Relaxed surfaces of NaAlTe2 (I4/mcm)

Miller indices refer to the conventional cell with roughly a = 8.2 Å, c = 6.8 Å. A slab's termination, or an adsorbate's site, needn't be the most stable one. Unless it was free, the lattice is the bulk crystal's, which may come from another functional.

A (110) slab (12 Al, 12 Na and 24 Te atoms), relaxed in r2SCAN+rVV10:
48
Lattice="6.8228 0 0 0 11.5961 0 0 0 32.2142" pbc="T T F"
Na 1.706 0 8.026
Na 1.706 5.798 8.026
Te 0.179 2.899 8.202
Te 3.232 8.697 8.202
Al 5.233 2.899 10.194
Al 5.001 8.697 10.194
Te 3.503 0.913 10.332
Al 1.781 2.899 10.325
Te 3.503 4.885 10.332
Te 6.731 6.711 10.332
Al 1.631 8.697 10.325
Te 6.731 10.683 10.332
Te 0.024 2.899 12.282
Te 3.387 8.697 12.282
Na 1.706 0 13.207
Na 5.117 0 13.225
Na 1.706 5.798 13.207
Na 5.117 5.798 13.225
Te 3.419 2.899 14.091
Te 6.815 8.697 14.091
Te 0.006 0.888 16.107
Al 1.718 2.899 16.107
Al 5.119 2.899 16.107
Te 0.006 4.91 16.107
Te 3.406 6.686 16.107
Al 1.693 8.697 16.107
Al 5.115 8.697 16.107
Te 3.406 10.708 16.107
Te 3.419 2.899 18.123
Te 6.815 8.697 18.123
Na 1.706 0 19.007
Na 5.117 0 18.989
Na 1.706 5.798 19.007
Na 5.117 5.798 18.989
Te 0.024 2.899 19.932
Te 3.387 8.697 19.932
Te 3.503 0.913 21.882
Al 1.781 2.899 21.889
Te 3.503 4.885 21.882
Te 6.731 6.711 21.882
Al 1.631 8.697 21.889
Te 6.731 10.683 21.882
Al 5.233 2.899 22.02
Al 5.001 8.697 22.02
Te 0.179 2.899 24.012
Te 3.232 8.697 24.012
Na 1.706 0 24.188
Na 1.706 5.798 24.188

A (110) slab (6 Al, 6 Na and 12 Te atoms), relaxed in r2SCAN+rVV10 with the first 11 atoms held:
24
Lattice="6.7272 0 0 -3.2673 5.8804 0 0 0 31.3302" pbc="T T F"
Te 4.229 1.47 12.324
Na 0.865 1.47 13.208
Na 2.595 4.41 13.208
Te -0.769 4.41 14.092
Al 3.364 0 16.107
Te 5.965 0.448 16.107
Te 2.492 2.492 16.107
Al -1.634 2.94 16.107
Te -0.769 4.41 18.122
Na 0.865 1.47 19.006
Na 2.595 4.41 19.006
Na 0.865 1.47 7.87
Na 2.595 4.41 7.87
Te 4.229 1.47 8.125
Al 3.39 0.045 10.292
Al 5.067 2.895 10.292
Te 0.95 3.399 10.314
Te -2.487 5.421 10.314
Te 4.229 1.47 19.765
Al 3.367 0.006 21.83
Al 5.09 2.934 21.83
Te 0.955 3.396 21.785
Te -2.493 5.425 21.785
Te 4.229 1.47 23.793

A (100) slab (6 Al, 6 Na and 12 Te atoms), relaxed in r2SCAN+rVV10:
24
Lattice="6.8228 0 0 0 8.1997 0 0 0 25.8694" pbc="T T F"
Te 3.411 2.558 7.305
Te 0 5.641 7.305
Al 1.706 4.1 8.598
Al 5.117 4.1 8.598
Na 1.706 0 9.07
Na 5.117 0 9.07
Te 0 2.668 10.058
Te 3.411 5.531 10.058
Te 3.411 1.477 11.56
Te 0 6.723 11.56
Al 1.706 0 12.935
Al 5.117 0 12.935
Na 1.706 4.1 12.935
Na 5.117 4.1 12.935
Te 0 1.477 14.309
Te 3.411 6.723 14.309
Te 3.411 2.668 15.811
Te 0 5.531 15.811
Na 1.706 0 16.8
Na 5.117 0 16.8
Al 1.706 4.1 17.271
Al 5.117 4.1 17.271
Te 0 2.558 18.564
Te 3.411 5.641 18.564
